Relaxed structures from a DFT study of these cases:
- MoCl5 adsorbed on a full inhibitor layer of hexafluoroacetylacetone (enol) (bound by Hhfac + OH* → C5HO2F6* + H2O; 2.7 per nm²) on amorphous Al2O3 with 7.2 OH per nm²
- the reaction MoCl5 → MoCl4* + Cl* at a full inhibitor layer of hexafluoroacetylacetone (enol) (bound by Hhfac + OH* → C5HO2F6* + H2O; 2.7 per nm²) on amorphous Al2O3 with 7.2 OH per nm²
- the reaction O-H* + MoCl5 → O-MoCl4* + HCl at a full inhibitor layer of hexafluoroacetylacetone (enol) (bound by Hhfac + OH* → C5HO2F6* + H2O; 2.7 per nm²) on amorphous Al2O3 with 7.2 OH per nm²
- the reaction [C5HF6O2]* + MoCl5 → Cl* + [C5HF6O2]MoCl4* at a full inhibitor layer of hexafluoroacetylacetone (enol) (bound by Hhfac + OH* → C5HO2F6* + H2O; 2.7 per nm²) on amorphous Al2O3 with 7.2 OH per nm²
- MoCl5 adsorbed on a full inhibitor layer of hexafluoroacetylacetone (enol) (bound by Hhfac + OH* → C5HO2F6* + H2O; 2.7 per nm²), less one molecule per cell, on amorphous Al2O3 with 7.2 OH per nm²
- the reaction MoCl5 → MoCl4* + Cl* at a full inhibitor layer of hexafluoroacetylacetone (enol) (bound by Hhfac + OH* → C5HO2F6* + H2O; 2.7 per nm²), less one molecule per cell, on amorphous Al2O3 with 7.2 OH per nm²
- the reaction O-H* + MoCl5 → O-MoCl4* + HCl at a full inhibitor layer of hexafluoroacetylacetone (enol) (bound by Hhfac + OH* → C5HO2F6* + H2O; 2.7 per nm²), less one molecule per cell, on amorphous Al2O3 with 7.2 OH per nm²
- the reaction [C5HF6O2]* + MoCl5 → Cl* + [C5HF6O2]MoCl4 at a full inhibitor layer of hexafluoroacetylacetone (enol) (bound by Hhfac + OH* → C5HO2F6* + H2O; 2.7 per nm²), less one molecule per cell, on amorphous Al2O3 with 7.2 OH per nm²

They can include metastable forms and reference structures, such as a clean host or a free molecule. Learned potentials proposed many of the starting structures, and made any amorphous part.

A slab (Al36C15Cl5F18H14MoO64, net moment 1 μB), relaxed in r2SCAN+rVV10 with the first 52 atoms held:
153
Lattice="10.3634 0 0 -0.0736 10.699 0 0 0 32.5" pbc="T T F"
H 0.559 4.656 6
H 9.607 0.713 6.199
H 5.632 10.403 6.731
O 0.467 5.129 6.829
O 9.748 10.666 6.761
H 9.216 6.821 7.071
O 5.081 10.394 7.52
H 5.85 3.325 7.611
H 1.074 0.032 7.696
O 8.667 6.339 7.703
O 9.895 2.857 7.856
O 7.309 9.059 7.923
O 7.394 1.112 8.008
O 5.21 2.731 8.013
O 2.407 3.369 8.13
Al 9.449 4.684 8.081
Al 1.776 5.05 8.104
O 2.843 6.349 8.106
Al 8.641 10.293 8.097
O 1.708 0.529 8.281
Al 1.059 2.227 8.485
Al 5.694 1.061 8.626
O 7.882 4.029 8.639
O 9.609 8.793 8.656
Al 8.473 2.212 8.85
Al 5.698 9.097 8.78
Al 8.071 7.672 8.858
O 3.776 9.044 9.201
Al 3.864 3.176 9.336
O 0.419 4.942 9.326
O 9.387 0.712 9.424
Al 3.141 7.388 9.432
O 4.031 1.361 9.509
O 6.329 7.542 9.528
Al 2.936 10.63 9.5
O 5.972 10.427 9.972
Al 6.879 4.149 10.114
O 0.801 2.328 10.245
O 5.134 4.168 10.174
Al 10.305 8.272 10.16
O 1.593 7.613 10.329
O 9.011 7.104 10.36
O 7.605 2.534 10.503
O 2.728 4.054 10.619
Al 0.226 0.58 10.739
O 4.096 6.629 10.674
Al 0.954 4.024 10.781
O 1.936 10.629 10.955
O 7.274 5.504 11.122
Al 5.875 6.843 11.183
O 9.971 9.604 11.252
Al 4.009 4.947 11.604
Al 8.875 5.935 11.707
Al 5.93 10.14 11.657
O 10.06 4.562 11.939
Al 8.039 1.823 12.081
Al 1.979 7.282 12.079
O 9.761 1.322 12.21
O 6.367 8.422 12.174
O 7.01 0.505 12.545
O 4.424 10.532 12.53
O 2.468 5.658 12.559
O 5.232 5.974 12.623
O 0.281 7.5 12.735
Al 2.565 10.399 12.717
O 4.516 3.586 12.787
Al 10.095 9.182 12.907
O 2.74 8.532 13.051
O 7.638 3.126 13.169
O 2.307 1.454 13.265
O 8.676 6.026 13.493
O 0.869 10.268 13.583
Al 0.396 1.266 13.71
Al 3.528 2.542 13.774
Al 6.037 3.333 13.792
Al 9.661 4.386 13.788
Al 7 8.43 13.848
O 8.736 8.921 13.999
Al 5.244 0.163 14.151
O 0.237 2.917 14.332
Al 2.293 5.394 14.296
Al 5.174 6.109 14.333
O 5.067 1.884 14.488
Al 10.024 6.983 14.484
O 0.597 5.484 14.55
H 1.632 3.344 14.759
O 2.602 3.707 14.768
O 6.54 9.928 14.771
O 6.024 4.677 14.934
O 3.519 6.573 14.859
O 6.497 7.116 14.863
Al 2.823 8.328 14.912
O 3.643 10.038 14.881
O 9.308 0.965 15.014
O 1.015 8.046 15.232
O 8.708 4.186 15.319
Al 8.271 10.233 15.297
Al 7.595 5.59 15.485
H 3.294 10.553 15.667
Al 9.377 2.622 15.8
O 8.909 6.843 15.899
H 0.859 8.241 16.188
H 8.649 7.68 16.362
O 2.552 0.926 16.563
O 3.045 8.411 16.728
O 8.422 9.354 16.747
O 0.38 2.767 16.989
F 5.092 0.427 17.13
O 8.116 2.22 17.1
O 7.245 5.195 17.286
F 5.636 8.486 17.325
C 3.072 1.67 17.408
F 1.963 5.636 17.371
H 9.144 9.414 17.386
C 1.31 3.371 17.599
F 10.221 5.255 17.679
C 2.55 2.872 17.927
O 0.455 8.702 17.859
C 4.462 1.276 17.958
C 1.071 4.836 18.004
C 3.358 8.349 17.95
F 5.254 2.343 18.129
F 4.912 6.609 18.13
C 4.81 7.961 18.223
C 8.091 2.468 18.349
C 7.612 4.922 18.44
H 3.196 3.487 18.539
F 9.536 0.683 18.804
F 7.692 7.265 18.785
C 1.127 8.707 18.896
F 7.404 0.312 19.023
C 7.905 3.666 19.006
C 2.523 8.527 19.027
F 4.329 0.66 19.141
C 8.366 1.22 19.204
F 1.244 5.022 19.322
C 7.746 6.106 19.428
F 5.215 8.319 19.446
H 2.948 8.512 20.019
H 8.029 3.652 20.08
F 8.912 6.04 20.091
F 9.433 8.949 20.094
C 0.389 8.909 20.242
F 6.762 6.063 20.342
F 8.462 1.474 20.513
F 0.783 10.062 20.82
F 0.686 7.912 21.096
Cl 3.671 5.856 21.192
Cl 1.921 2.333 21.29
Cl 5.041 2.996 21.46
Mo 3.098 3.977 22.251
Cl 1.123 4.965 22.896
Cl 3.678 3.572 24.355

A slab (Al36C15Cl5F18H14MoO64, net moment 1 μB), relaxed in r2SCAN+rVV10 with the first 52 atoms held:
153
Lattice="10.3634 0 0 -0.0736 10.699 0 0 0 32.5" pbc="T T F"
H 0.559 4.656 6
H 9.607 0.713 6.199
H 5.632 10.403 6.731
O 0.467 5.129 6.829
O 9.748 10.666 6.761
H 9.216 6.821 7.071
O 5.081 10.394 7.52
H 5.85 3.325 7.611
H 1.074 0.032 7.696
O 8.667 6.339 7.703
O 9.895 2.857 7.856
O 7.309 9.059 7.923
O 7.394 1.112 8.008
O 5.21 2.731 8.013
O 2.407 3.369 8.13
Al 9.449 4.684 8.081
Al 1.776 5.05 8.104
O 2.843 6.349 8.106
Al 8.641 10.293 8.097
O 1.708 0.529 8.281
Al 1.059 2.227 8.485
Al 5.694 1.061 8.626
O 7.882 4.029 8.639
O 9.609 8.793 8.656
Al 8.473 2.212 8.85
Al 5.698 9.097 8.78
Al 8.071 7.672 8.858
O 3.776 9.044 9.201
Al 3.864 3.176 9.336
O 0.419 4.942 9.326
O 9.387 0.712 9.424
Al 3.141 7.388 9.432
O 4.031 1.361 9.509
O 6.329 7.542 9.528
Al 2.936 10.63 9.5
O 5.972 10.427 9.972
Al 6.879 4.149 10.114
O 0.801 2.328 10.245
O 5.134 4.168 10.174
Al 10.305 8.272 10.16
O 1.593 7.613 10.329
O 9.011 7.104 10.36
O 7.605 2.534 10.503
O 2.728 4.054 10.619
Al 0.226 0.58 10.739
O 4.096 6.629 10.674
Al 0.954 4.024 10.781
O 1.936 10.629 10.955
O 7.274 5.504 11.122
Al 5.875 6.843 11.183
O 9.971 9.604 11.252
Al 4.009 4.947 11.604
Al 8.875 5.936 11.707
Al 5.929 10.141 11.657
O 10.059 4.562 11.937
Al 8.04 1.823 12.081
Al 1.98 7.282 12.08
O 9.761 1.321 12.211
O 6.367 8.424 12.174
O 7.008 0.509 12.547
O 4.424 10.532 12.531
O 2.47 5.659 12.561
O 5.232 5.973 12.622
O 0.28 7.499 12.735
Al 2.565 10.398 12.716
O 4.519 3.583 12.786
Al 10.095 9.181 12.907
O 2.74 8.533 13.053
O 7.645 3.129 13.17
O 2.308 1.451 13.268
O 8.674 6.025 13.493
O 0.869 10.267 13.584
Al 0.397 1.264 13.71
Al 3.531 2.541 13.774
Al 6.04 3.332 13.792
Al 9.656 4.383 13.784
Al 7.001 8.431 13.847
O 8.736 8.923 13.999
Al 5.246 0.162 14.151
O 0.238 2.916 14.331
Al 2.294 5.394 14.297
Al 5.175 6.108 14.332
O 5.07 1.884 14.49
O 0.596 5.481 14.545
Al 10.026 6.98 14.483
H 1.631 3.344 14.752
O 2.602 3.707 14.764
O 6.542 9.928 14.772
O 6.027 4.677 14.932
O 3.522 6.574 14.859
O 6.5 7.115 14.859
Al 2.825 8.327 14.915
O 3.651 10.034 14.887
O 9.308 0.965 15.017
O 1.016 8.042 15.231
O 8.71 4.186 15.319
Al 8.272 10.233 15.298
Al 7.598 5.591 15.48
H 3.306 10.544 15.677
Al 9.381 2.623 15.8
O 8.911 6.844 15.899
H 0.862 8.233 16.189
H 8.65 7.681 16.361
O 2.558 0.912 16.573
O 3.039 8.413 16.733
O 8.421 9.358 16.752
O 0.389 2.769 16.984
O 8.124 2.236 17.111
F 5.098 0.411 17.177
O 7.248 5.187 17.284
F 1.974 5.631 17.301
F 5.615 8.429 17.302
C 3.074 1.659 17.416
H 9.151 9.413 17.382
C 1.324 3.373 17.585
F 10.239 5.258 17.671
C 2.561 2.871 17.917
O 0.457 8.693 17.857
C 4.445 1.245 17.998
C 1.098 4.845 17.976
C 3.348 8.291 17.953
F 5.24 2.296 18.235
F 4.917 6.562 18.15
C 4.804 7.912 18.219
C 8.125 2.486 18.36
C 7.621 4.933 18.439
H 3.207 3.489 18.527
F 9.586 0.689 18.741
F 7.72 7.279 18.74
C 1.122 8.652 18.898
C 7.92 3.681 19.016
C 2.509 8.424 19.033
F 7.471 0.349 19.121
F 4.259 0.599 19.164
C 8.455 1.248 19.211
F 1.307 5.052 19.281
C 7.786 6.134 19.404
F 5.219 8.297 19.429
F 8.975 6.071 20.028
H 2.93 8.349 20.025
H 8.06 3.677 20.088
F 9.432 8.969 20.085
C 0.385 8.881 20.241
F 6.838 6.117 20.35
F 8.652 1.522 20.507
Cl 4.156 4.534 20.792
F 0.815 10.025 20.813
F 0.643 7.884 21.103
Cl 1.842 2.299 21.213
Cl 5.713 1.927 21.781
Mo 3.72 2.809 22.282
Cl 3.38 1.12 23.807
Cl 3.688 4.305 23.939

A slab (Al36C15Cl5F18H14MoO64, net moment 1 μB), relaxed in r2SCAN+rVV10 with the first 52 atoms held:
153
Lattice="10.3634 0 0 -0.0736 10.699 0 0 0 32.5" pbc="T T F"
H 0.559 4.656 6
H 9.607 0.713 6.199
H 5.632 10.403 6.731
O 0.467 5.129 6.829
O 9.748 10.666 6.761
H 9.216 6.821 7.071
O 5.081 10.394 7.52
H 5.85 3.325 7.611
H 1.074 0.032 7.696
O 8.667 6.339 7.703
O 9.895 2.857 7.856
O 7.309 9.059 7.923
O 7.394 1.112 8.008
O 5.21 2.731 8.013
O 2.407 3.369 8.13
Al 9.449 4.684 8.081
Al 1.776 5.05 8.104
O 2.843 6.349 8.106
Al 8.641 10.293 8.097
O 1.708 0.529 8.281
Al 1.059 2.227 8.485
Al 5.694 1.061 8.626
O 7.882 4.029 8.639
O 9.609 8.793 8.656
Al 8.473 2.212 8.85
Al 5.698 9.097 8.78
Al 8.071 7.672 8.858
O 3.776 9.044 9.201
Al 3.864 3.176 9.336
O 0.419 4.942 9.326
O 9.387 0.712 9.424
Al 3.141 7.388 9.432
O 4.031 1.361 9.509
O 6.329 7.542 9.528
Al 2.936 10.63 9.5
O 5.972 10.427 9.972
Al 6.879 4.149 10.114
O 0.801 2.328 10.245
O 5.134 4.168 10.174
Al 10.305 8.272 10.16
O 1.593 7.613 10.329
O 9.011 7.104 10.36
O 7.605 2.534 10.503
O 2.728 4.054 10.619
Al 0.226 0.58 10.739
O 4.096 6.629 10.674
Al 0.954 4.024 10.781
O 1.936 10.629 10.955
O 7.274 5.504 11.122
Al 5.875 6.843 11.183
O 9.971 9.604 11.252
Al 4.009 4.947 11.604
Al 8.875 5.935 11.707
Al 5.929 10.142 11.658
O 10.059 4.561 11.938
Al 8.041 1.824 12.08
Al 1.979 7.281 12.079
O 9.763 1.323 12.211
O 6.365 8.423 12.173
O 7.013 0.507 12.544
O 4.424 10.532 12.534
O 2.469 5.658 12.559
O 5.232 5.973 12.622
O 0.279 7.498 12.735
Al 2.564 10.398 12.715
O 4.52 3.583 12.787
Al 10.093 9.181 12.907
O 2.74 8.532 13.051
O 7.646 3.129 13.172
O 2.308 1.451 13.268
O 8.674 6.024 13.493
O 0.869 10.266 13.583
Al 0.396 1.264 13.712
Al 3.53 2.541 13.774
Al 6.041 3.331 13.793
Al 9.653 4.381 13.785
Al 7 8.431 13.846
O 8.733 8.924 13.997
Al 5.239 0.16 14.157
O 0.237 2.916 14.334
Al 2.293 5.393 14.295
Al 5.175 6.107 14.332
O 5.069 1.883 14.492
O 0.596 5.48 14.546
Al 10.025 6.978 14.483
H 1.631 3.344 14.755
O 2.602 3.706 14.765
O 6.539 9.928 14.771
O 6.026 4.676 14.933
O 3.52 6.572 14.857
O 6.499 7.114 14.859
Al 2.822 8.325 14.911
O 3.641 10.035 14.887
O 9.308 0.965 15.017
O 1.015 8.042 15.229
O 8.709 4.187 15.323
Al 8.27 10.234 15.296
Al 7.597 5.592 15.484
H 3.29 10.545 15.675
Al 9.382 2.624 15.803
O 8.912 6.844 15.899
H 0.858 8.239 16.185
H 8.65 7.683 16.359
O 2.539 0.911 16.578
O 3.04 8.403 16.729
O 8.42 9.354 16.747
O 0.384 2.773 16.993
O 8.12 2.228 17.103
F 5.067 0.38 17.154
O 7.242 5.212 17.29
F 1.963 5.637 17.312
F 5.627 8.425 17.304
C 3.067 1.659 17.414
H 9.145 9.414 17.382
C 1.319 3.374 17.597
F 10.231 5.258 17.693
C 2.555 2.868 17.926
O 0.454 8.708 17.852
C 4.458 1.263 17.961
C 1.092 4.847 17.986
C 3.353 8.352 17.952
F 5.266 2.326 18.085
F 4.884 6.601 18.205
C 4.802 7.955 18.233
C 8.094 2.479 18.352
C 7.607 4.934 18.442
H 3.208 3.48 18.534
F 9.553 0.709 18.816
F 7.686 7.274 18.796
C 1.123 8.721 18.891
F 7.422 0.317 19.02
C 7.902 3.677 19.006
C 2.518 8.548 19.026
F 4.334 0.69 19.165
C 8.374 1.234 19.208
F 1.308 5.058 19.294
C 7.74 6.115 19.436
F 5.221 8.366 19.434
H 2.943 8.537 20.018
H 8.027 3.664 20.08
F 8.909 6.047 20.094
F 9.425 8.981 20.078
C 0.38 8.921 20.235
F 6.761 6.071 20.353
F 8.458 1.486 20.518
F 0.786 10.062 20.829
F 0.656 7.912 21.08
Cl 1.777 2.399 21.253
Cl 4.847 3.121 21.325
Cl 3.562 5.973 21.376
Mo 2.947 4.014 22.292
Cl 0.939 4.997 22.815
Cl 3.547 3.584 24.369

A slab (Al36C15F18H14O64), relaxed in r2SCAN+rVV10 with the first 52 atoms held:
147
Lattice="10.3634 0 0 -0.0736 10.699 0 0 0 30" pbc="T T F"
H 0.559 4.656 6
H 9.607 0.713 6.199
H 5.632 10.403 6.731
O 0.467 5.129 6.829
O 9.748 10.666 6.761
H 9.216 6.821 7.071
O 5.081 10.394 7.52
H 5.85 3.325 7.611
H 1.074 0.032 7.696
O 8.667 6.339 7.703
O 9.895 2.857 7.856
O 7.309 9.059 7.923
O 7.394 1.112 8.008
O 5.21 2.731 8.013
O 2.407 3.369 8.13
Al 9.449 4.684 8.081
Al 1.776 5.05 8.104
O 2.843 6.349 8.106
Al 8.641 10.293 8.097
O 1.708 0.529 8.281
Al 1.059 2.227 8.485
Al 5.694 1.061 8.626
O 7.882 4.029 8.639
O 9.609 8.793 8.656
Al 8.473 2.212 8.85
Al 5.698 9.097 8.78
Al 8.071 7.672 8.858
O 3.776 9.044 9.201
Al 3.864 3.176 9.336
O 0.419 4.942 9.326
O 9.387 0.712 9.424
Al 3.141 7.388 9.432
O 4.031 1.361 9.509
O 6.329 7.542 9.528
Al 2.936 10.63 9.5
O 5.972 10.427 9.972
Al 6.879 4.149 10.114
O 0.801 2.328 10.245
O 5.134 4.168 10.174
Al 10.305 8.272 10.16
O 1.593 7.613 10.329
O 9.011 7.104 10.36
O 7.605 2.534 10.503
O 2.728 4.054 10.619
Al 0.226 0.58 10.739
O 4.096 6.629 10.674
Al 0.954 4.024 10.781
O 1.936 10.629 10.955
O 7.274 5.504 11.122
Al 5.875 6.843 11.183
O 9.971 9.604 11.252
Al 4.009 4.947 11.604
Al 8.875 5.935 11.706
Al 5.924 10.139 11.653
O 10.061 4.564 11.937
Al 8.031 1.825 12.085
Al 1.984 7.282 12.079
O 9.752 1.317 12.211
O 6.37 8.428 12.173
O 4.42 10.536 12.518
O 6.976 0.522 12.562
O 2.474 5.659 12.563
O 5.234 5.975 12.622
O 0.287 7.502 12.736
Al 2.568 10.404 12.717
O 4.515 3.588 12.793
Al 10.102 9.183 12.907
O 2.746 8.536 13.048
O 7.639 3.131 13.172
O 2.307 1.46 13.266
O 8.68 6.031 13.491
O 0.874 10.272 13.582
Al 0.397 1.269 13.709
Al 3.53 2.544 13.783
Al 6.038 3.339 13.797
Al 9.664 4.392 13.786
Al 7.009 8.435 13.846
O 8.742 8.927 13.997
Al 5.274 0.177 14.123
O 0.236 2.92 14.329
Al 2.3 5.397 14.301
Al 5.179 6.114 14.331
O 5.072 1.889 14.495
O 0.603 5.486 14.547
Al 10.034 6.986 14.483
H 1.64 3.35 14.775
O 2.608 3.711 14.782
O 6.55 9.93 14.775
O 6.028 4.683 14.935
O 3.527 6.58 14.859
O 6.509 7.117 14.853
Al 2.833 8.338 14.906
O 3.66 10.049 14.869
O 9.312 0.967 15.016
O 1.024 8.05 15.226
O 8.712 4.196 15.317
Al 8.279 10.233 15.301
Al 7.603 5.6 15.478
H 3.318 10.557 15.657
Al 9.379 2.63 15.792
O 8.921 6.848 15.899
H 0.87 8.253 16.181
H 8.661 7.686 16.361
O 2.534 0.927 16.575
O 3.045 8.427 16.72
O 8.433 9.352 16.75
O 0.367 2.793 16.989
O 8.105 2.237 17.082
F 4.995 0.3 17.269
O 7.242 5.229 17.285
F 1.951 5.611 17.325
F 5.628 8.383 17.252
H 9.162 9.412 17.381
C 3.03 1.645 17.453
C 1.285 3.363 17.646
F 10.224 5.269 17.76
O 0.474 8.74 17.847
F 5.259 2.35 17.922
C 3.365 8.365 17.94
C 4.438 1.287 17.983
C 2.495 2.823 18.015
C 1.087 4.84 18.033
C 4.815 7.967 18.216
C 8.076 2.481 18.331
F 4.882 6.612 18.251
C 7.595 4.938 18.438
H 3.13 3.408 18.666
F 9.529 0.7 18.77
F 7.688 7.274 18.812
C 1.142 8.741 18.886
F 7.398 0.322 18.998
C 7.881 3.674 18.992
C 2.536 8.552 19.02
C 8.36 1.23 19.179
F 4.378 0.889 19.261
F 1.339 5.059 19.329
C 7.719 6.11 19.444
F 5.255 8.432 19.388
H 2.962 8.518 20.012
H 8.007 3.653 20.066
F 8.873 6.028 20.127
F 9.443 8.99 20.07
C 0.399 8.958 20.228
F 6.72 6.066 20.34
F 8.46 1.477 20.488
F 0.786 10.118 20.792
F 0.692 7.972 21.094

A slab (Al36C15F18H14O64), relaxed in r2SCAN+rVV10 with the first 52 atoms held:
147
Lattice="10.3634 0 0 -0.0736 10.699 0 0 0 30" pbc="T T F"
H 0.559 4.656 6
H 9.607 0.713 6.199
H 5.632 10.403 6.731
O 0.467 5.129 6.829
O 9.748 10.666 6.761
H 9.216 6.821 7.071
O 5.081 10.394 7.52
H 5.85 3.325 7.611
H 1.074 0.032 7.696
O 8.667 6.339 7.703
O 9.895 2.857 7.856
O 7.309 9.059 7.923
O 7.394 1.112 8.008
O 5.21 2.731 8.013
O 2.407 3.369 8.13
Al 9.449 4.684 8.081
Al 1.776 5.05 8.104
O 2.843 6.349 8.106
Al 8.641 10.293 8.097
O 1.708 0.529 8.281
Al 1.059 2.227 8.485
Al 5.694 1.061 8.626
O 7.882 4.029 8.639
O 9.609 8.793 8.656
Al 8.473 2.212 8.85
Al 5.698 9.097 8.78
Al 8.071 7.672 8.858
O 3.776 9.044 9.201
Al 3.864 3.176 9.336
O 0.419 4.942 9.326
O 9.387 0.712 9.424
Al 3.141 7.388 9.432
O 4.031 1.361 9.509
O 6.329 7.542 9.528
Al 2.936 10.63 9.5
O 5.972 10.427 9.972
Al 6.879 4.149 10.114
O 0.801 2.328 10.245
O 5.134 4.168 10.174
Al 10.305 8.272 10.16
O 1.593 7.613 10.329
O 9.011 7.104 10.36
O 7.605 2.534 10.503
O 2.728 4.054 10.619
Al 0.226 0.58 10.739
O 4.096 6.629 10.674
Al 0.954 4.024 10.781
O 1.936 10.629 10.955
O 7.274 5.504 11.122
Al 5.875 6.843 11.183
O 9.971 9.604 11.252
Al 4.009 4.947 11.604
Al 8.872 5.928 11.698
Al 5.911 10.158 11.676
O 10.028 4.53 11.922
Al 8.069 1.825 12.069
Al 1.991 7.285 12.092
O 9.799 1.352 12.216
O 6.352 8.429 12.173
O 7.043 0.511 12.509
O 2.464 5.652 12.532
O 5.24 5.954 12.607
O 4.406 10.494 12.633
O 0.263 7.489 12.715
Al 2.523 10.394 12.7
O 4.552 3.533 12.757
Al 10.07 9.166 12.902
O 7.705 3.163 13.141
O 2.712 8.547 13.111
O 2.33 1.392 13.354
O 8.634 6.006 13.491
O 0.83 10.249 13.601
Al 0.355 1.234 13.762
Al 3.537 2.552 13.818
Al 6.068 3.292 13.765
Al 9.568 4.321 13.751
Al 6.986 8.433 13.845
O 8.723 8.925 13.999
Al 5.204 0.122 14.251
Al 2.286 5.295 14.269
Al 5.182 6.06 14.315
O 0.307 2.914 14.419
O 0.568 5.426 14.427
Al 10.044 6.927 14.429
O 5.095 1.857 14.507
H 1.283 3.251 14.651
O 2.644 3.691 14.762
O 3.523 6.509 14.787
O 6.49 7.107 14.844
O 6.559 9.933 14.768
O 9.198 1.063 14.911
O 6.065 4.645 14.9
Al 2.859 8.201 14.973
O 1.021 8.016 15.217
O 3.859 9.785 15.172
Al 8.274 10.285 15.238
O 8.693 4.151 15.308
Al 7.629 5.603 15.404
O 8.978 6.824 15.869
Al 9.365 2.661 16.018
H 0.772 8.241 16.124
H 3.973 9.857 16.138
H 8.745 7.643 16.354
O 8.656 9.421 16.688
O 0.42 1.673 16.78
F 1.707 5.62 16.767
O 3.091 8.065 16.844
O 7.836 2.135 16.938
F 5.799 0.531 17.179
F 3.791 5.215 17.242
O 7.158 5.562 17.197
F 2.923 0.66 17.323
O 9.683 3.858 17.648
H 8.335 9.678 17.553
C 2.678 5.839 17.679
C 6.979 2.426 17.825
F 1.239 9.988 17.824
C 2.96 7.326 17.887
C 0.886 1.6 17.958
C 1.876 0.464 18.144
C 6.74 4.959 18.195
C 6.243 1.16 18.286
C 6.588 3.592 18.463
C 10.219 3.581 18.741
O 4.509 9.586 18.721
F 2.295 5.21 18.796
F 6.078 7.137 18.844
F 7.097 0.328 18.912
C 0.624 2.445 19.01
F 5.22 1.41 19.088
C 3.157 7.707 19.183
H 5.954 3.408 19.319
C 6.225 5.903 19.317
F 2.318 0.389 19.399
F 9.702 5.778 19.476
C 3.936 8.858 19.508
F 5.046 5.481 19.805
C 9.97 4.549 19.908
H 1.073 2.291 19.976
H 2.911 7.016 19.975
F 7.08 5.954 20.343
F 8.915 4.091 20.61
F 0.642 4.609 20.754
C 4.153 9.085 21.025
F 4.744 10.251 21.27
F 4.929 8.107 21.538
F 2.983 9.059 21.69

A slab (Al36C15Cl5F18H14MoO64, net moment 1 μB), relaxed in r2SCAN+rVV10 with the first 52 atoms held:
153
Lattice="10.3634 0 0 -0.0736 10.699 0 0 0 32.5" pbc="T T F"
H 0.559 4.656 6
H 9.607 0.713 6.199
H 5.632 10.403 6.731
O 0.467 5.129 6.829
O 9.748 10.666 6.761
H 9.216 6.821 7.071
O 5.081 10.394 7.52
H 5.85 3.325 7.611
H 1.074 0.032 7.696
O 8.667 6.339 7.703
O 9.895 2.857 7.856
O 7.309 9.059 7.923
O 7.394 1.112 8.008
O 5.21 2.731 8.013
O 2.407 3.369 8.13
Al 9.449 4.684 8.081
Al 1.776 5.05 8.104
O 2.843 6.349 8.106
Al 8.641 10.293 8.097
O 1.708 0.529 8.281
Al 1.059 2.227 8.485
Al 5.694 1.061 8.626
O 7.882 4.029 8.639
O 9.609 8.793 8.656
Al 8.473 2.212 8.85
Al 5.698 9.097 8.78
Al 8.071 7.672 8.858
O 3.776 9.044 9.201
Al 3.864 3.176 9.336
O 0.419 4.942 9.326
O 9.387 0.712 9.424
Al 3.141 7.388 9.432
O 4.031 1.361 9.509
O 6.329 7.542 9.528
Al 2.936 10.63 9.5
O 5.972 10.427 9.972
Al 6.879 4.149 10.114
O 0.801 2.328 10.245
O 5.134 4.168 10.174
Al 10.305 8.272 10.16
O 1.593 7.613 10.329
O 9.011 7.104 10.36
O 7.605 2.534 10.503
O 2.728 4.054 10.619
Al 0.226 0.58 10.739
O 4.096 6.629 10.674
Al 0.954 4.024 10.781
O 1.936 10.629 10.955
O 7.274 5.504 11.122
Al 5.875 6.843 11.183
O 9.971 9.604 11.252
Al 4.009 4.947 11.604
Al 8.866 5.947 11.717
Al 5.919 10.12 11.655
O 10.031 4.599 11.896
Al 8.041 1.829 12.085
Al 1.98 7.285 12.082
O 9.735 1.271 12.206
O 6.418 8.439 12.205
O 2.489 5.68 12.541
O 6.915 0.56 12.597
O 5.232 5.983 12.619
O 4.43 10.47 12.579
O 4.617 3.52 12.69
O 0.264 7.487 12.725
Al 2.566 10.407 12.681
Al 10.118 9.175 12.902
O 2.705 8.568 13.07
O 7.729 3.166 13.16
O 2.404 1.377 13.333
O 8.648 6.004 13.541
O 0.857 10.278 13.6
Al 0.407 1.278 13.703
Al 6.088 3.315 13.749
Al 3.588 2.562 13.764
Al 9.645 4.346 13.764
O 0.455 3.008 13.931
Al 7.047 8.44 13.903
O 8.788 8.942 14.03
Al 5.428 0.204 14.086
Al 2.325 5.348 14.281
Al 5.198 6.099 14.328
H 1.319 3.297 14.373
O 5.134 1.88 14.475
O 0.616 5.476 14.484
Al 10.062 6.953 14.476
O 2.761 3.759 14.664
O 3.542 6.606 14.819
O 6.685 9.967 14.837
O 9.316 1.156 14.95
O 6.09 4.666 14.871
O 6.508 7.121 14.877
Al 2.868 8.277 14.901
O 3.998 9.74 15.076
O 1.051 8.055 15.225
Al 8.407 10.341 15.246
O 8.806 4.113 15.368
Al 7.655 5.554 15.41
O 8.949 6.8 15.879
H 0.727 8.461 16.048
H 4.224 9.865 16.008
Al 9.097 2.578 16.172
O 7.309 2.009 16.45
O 0.584 2.419 16.574
F 3.003 1.105 16.809
F 1.977 5.647 16.82
H 9.203 6.913 16.816
O 2.953 8.275 17.011
F 3.294 3.225 17.066
Cl 9.311 9.7 17.068
O 7.15 5.329 17.19
F 4.119 5.598 17.228
F 5.633 10.656 17.4
C 6.541 2.199 17.461
C 2.699 2.17 17.602
C 1.19 2.342 17.69
C 2.915 5.963 17.727
H 2.946 9.704 17.931
C 6.487 4.681 18.02
C 2.96 7.466 18.007
O 8.915 2.927 18.051
C 6.075 3.338 18.078
C 6.266 0.889 18.224
F 7.438 0.408 18.63
F 3.232 1.99 18.804
F 2.688 5.244 18.813
Cl 10.162 6.77 18.753
O 3.104 10.12 18.816
H 5.45 3.135 18.934
C 0.64 2.399 18.952
C 9.651 2.692 19.042
F 5.892 6.771 18.964
F 5.488 1.004 19.289
C 6.184 5.511 19.293
C 3.123 7.832 19.337
C 3.212 9.161 19.676
H 1.235 2.245 19.837
F 5.162 5.028 20.012
F 7.273 5.503 20.063
H 3.136 7.08 20.111
Cl 7.906 8.614 20.271
O 0.715 9.369 20.341
F 7.693 2.692 20.397
C 9.026 2.747 20.449
Mo 10.088 8.113 20.82
F 9.385 3.874 21.064
C 3.576 9.633 21.081
F 9.462 1.711 21.17
F 4.916 9.642 21.166
F 3.204 0.167 21.299
Cl 0.983 6.355 21.679
F 3.1 8.812 22.005
Cl 9.583 8.68 22.991
